Relaxed crystal structures

Cr4CoAl3 (P4/mmm), relaxed in r2SCAN:
{"group": "P4/mmm", "cell": {"a": 2.99, "c": 11.574}, "sites": [["Co", "1a", 0, 0, 0], ["Al", "2h", 0.5, 0.5, 0.1146], ["Cr", "2g", 0, 0, 0.2554], ["Cr", "2h", 0.5, 0.5, 0.3662], ["Al", "1b", 0, 0, 0.5]]}

Co20Al3B6 (Fm-3m), relaxed in PBEsol:
{"group": "Fm-3m", "cell": {"a": 10.326}, "sites": [["Al", "4a", 0, 0, 0], ["Al", "8c", 0.25, 0.25, 0.25], ["Co", "32f", 0.3825, 0.3825, 0.3825], ["Co", "48h", 0, 0.1704, 0.1704], ["B", "24e", 0.2758, 0, 0]]}

Fe3CoAl4 (Cmmm), relaxed in r2SCAN:
{"group": "Cmmm", "cell": {"a": 11.01, "b": 5.503, "c": 3.235}, "sites": [["Co", "2a", 0, 0, 0], ["Fe", "2b", 0.5, 0, 0], ["Fe", "4g", 0.2474, 0, 0], ["Al", "8q", 0.1249, 0.2503, 0.5]]}

Fe7Co3Al10 (P2/m), relaxed in r2SCAN:
{"group": "P2/m", "cell": {"a": 6.162, "b": 3.21, "c": 12.323, "beta": 89.99}, "sites": [["Co", "1a", 0, 0, 0], ["Co", "2m", 0.1998, 0, 0.301], ["Fe", "2m", 0.3971, 0, 0.1004], ["Fe", "2m", 0.8029, 0, 0.1991], ["Fe", "2m", 0.5961, 0, 0.3985], ["Fe", "1c", 0, 0, 0.5], ["Al", "2n", 0.0999, 0.5, 0.1501], ["Al", "2n", 0.4986, 0.5, 0.2496], ["Al", "2n", 0.9002, 0.5, 0.3495], ["Al", "2n", 0.2997, 0.5, 0.4503], ["Al", "2n", 0.7015, 0.5, 0.0496]]}

Fe7Co3Al10 (P2/m), relaxed in PBEsol:
{"group": "P2/m", "cell": {"a": 6.356, "b": 2.827, "c": 12.713, "beta": 89.98}, "sites": [["Co", "1a", 0, 0, 0], ["Co", "2m", 0.1999, 0, 0.2997], ["Fe", "2m", 0.4008, 0, 0.1], ["Fe", "2m", 0.7988, 0, 0.2003], ["Fe", "2m", 0.6012, 0, 0.4004], ["Fe", "1c", 0, 0, 0.5], ["Al", "2n", 0.0998, 0.5, 0.1499], ["Al", "2n", 0.4992, 0.5, 0.2502], ["Al", "2n", 0.9009, 0.5, 0.3498], ["Al", "2n", 0.2998, 0.5, 0.4495], ["Al", "2n", 0.7006, 0.5, 0.0498]]}

Fe5Co2Al7 (P2/m), relaxed in r2SCAN:
{"group": "P2/m", "cell": {"a": 6.161, "b": 3.216, "c": 8.712, "beta": 98.14}, "sites": [["Fe", "1a", 0, 0, 0], ["Fe", "2m", 0.4328, 0, 0.145], ["Co", "2m", 0.857, 0, 0.2841], ["Fe", "2m", 0.2828, 0, 0.4298], ["Al", "2n", 0.1427, 0.5, 0.215], ["Al", "2n", 0.573, 0.5, 0.3575], ["Al", "2n", 0.7145, 0.5, 0.0709], ["Al", "1f", 0, 0.5, 0.5]]}

Fe7Co3Al10 (P2/m), relaxed in r2SCAN:
{"group": "P2/m", "cell": {"a": 6.374, "b": 2.764, "c": 13.943, "beta": 96.88}, "sites": [["Co", "1a", 0, 0, 0], ["Co", "2m", 0.2017, 0, 0.2977], ["Fe", "2m", 0.4073, 0, 0.1044], ["Fe", "2m", 0.7976, 0, 0.1952], ["Fe", "2m", 0.6124, 0, 0.4028], ["Fe", "1c", 0, 0, 0.5], ["Al", "2n", 0.1017, 0.5, 0.1487], ["Al", "2n", 0.4999, 0.5, 0.2553], ["Al", "2n", 0.9069, 0.5, 0.3446], ["Al", "2n", 0.3054, 0.5, 0.4445], ["Al", "2n", 0.7039, 0.5, 0.0438]]}

Fe7Co3Al10 (P4/mmm), relaxed in r2SCAN:
{"group": "P4/mmm", "cell": {"a": 2.762, "c": 31.999}, "sites": [["Co", "1a", 0, 0, 0], ["Co", "2g", 0, 0, 0.0913], ["Fe", "2g", 0, 0, 0.1888], ["Fe", "2g", 0, 0, 0.2925], ["Fe", "2g", 0, 0, 0.3963], ["Fe", "1b", 0, 0, 0.5], ["Al", "2h", 0.5, 0.5, 0.0458], ["Al", "2h", 0.5, 0.5, 0.1373], ["Al", "2h", 0.5, 0.5, 0.2405], ["Al", "2h", 0.5, 0.5, 0.3443], ["Al", "2h", 0.5, 0.5, 0.4481]]}
